Relaxed crystal structures

Na2BaMgV2O8 (P-3), relaxed in r2SCAN:
{"group": "P-3", "cell": {"a": 5.512, "c": 7.071}, "sites": [["Na", "2d", "1/3", "2/3", 0.3304], ["Ba", "1a", 0, 0, 0], ["Mg", "1b", 0, 0, 0.5], ["V", "2d", "1/3", "2/3", 0.7622], ["O", "2d", "1/3", "2/3", 0.0003], ["O", "6g", 0.1035, 0.3376, 0.6784]]}

VB2PO8 (P-4), relaxed in r2SCAN:
{"group": "P-4", "cell": {"a": 4.5, "c": 6.976}, "sites": [["V", "1a", 0, 0, 0], ["P", "1d", 0.5, 0.5, 0.5], ["B", "2g", 0, 0.5, 0.2673], ["O", "4h", 0.1314, 0.2729, 0.1453], ["O", "4h", 0.6297, 0.7592, 0.6168]]}

AlVBPO8 (P2), relaxed in r2SCAN:
{"group": "P2", "cell": {"a": 4.814, "b": 7.439, "c": 4.607, "beta": 89.34}, "sites": [["V", "1a", 0, 0, 0], ["B", "1c", 0.5, 0.2344, 0], ["P", "1d", 0.5, 0.4514, 0.5], ["Al", "1b", 0, 0.7058, 0.5], ["O", "2e", 0.2729, 0.1269, 0.1208], ["O", "2e", 0.3827, 0.3413, 0.7571], ["O", "2e", 0.7337, 0.5672, 0.62], ["O", "2e", 0.8657, 0.8594, 0.2528]]}

AlVBPO8 (P1), relaxed in r2SCAN:
{"group": "P1", "cell": {"a": 4.885, "b": 5.044, "c": 9.77, "alpha": 119.62, "beta": 89.73, "gamma": 61.16}, "sites": [["V", "1a", 0, 0, 0], ["B", "1a", 0.7495, 0.5091, 0.8788], ["Al", "1a", 0.7193, 0.5545, 0.4089], ["P", "1a", 0.967, 0.0607, 0.5362], ["O", "1a", 0.9658, 0.2701, 0.201], ["O", "1a", 0.7976, 0.2647, 0.9289], ["O", "1a", 0.4065, 0.7015, 0.8834], ["O", "1a", 0.8252, 0.7703, 0.9912], ["O", "1a", 0.9738, 0.2971, 0.711], ["O", "1a", 0.7327, 0.2983, 0.4824], ["O", "1a", 0.3167, 0.8234, 0.4176], ["O", "1a", 0.857, 0.8228, 0.5337]]}

VB3O7 (P1), relaxed in r2SCAN:
{"group": "P1", "cell": {"a": 4.443, "b": 4.8, "c": 7.392, "alpha": 99.59, "beta": 107.02, "gamma": 63.07}, "sites": [["V", "1a", 0, 0, 0], ["B", "1a", 0.6207, 0.6252, 0.8525], ["B", "1a", 0.0814, 0.2944, 0.366], ["B", "1a", 0.5782, 0.4546, 0.5127], ["O", "1a", 0.2179, 0.0783, 0.2275], ["O", "1a", 0.6517, 0.332, 0.9151], ["O", "1a", 0.2707, 0.8723, 0.8537], ["O", "1a", 0.8683, 0.7193, 1.0027], ["O", "1a", 0.7046, 0.5814, 0.6764], ["O", "1a", 0.2639, 0.4417, 0.4853], ["O", "1a", 0.7577, 0.3408, 0.3736]]}
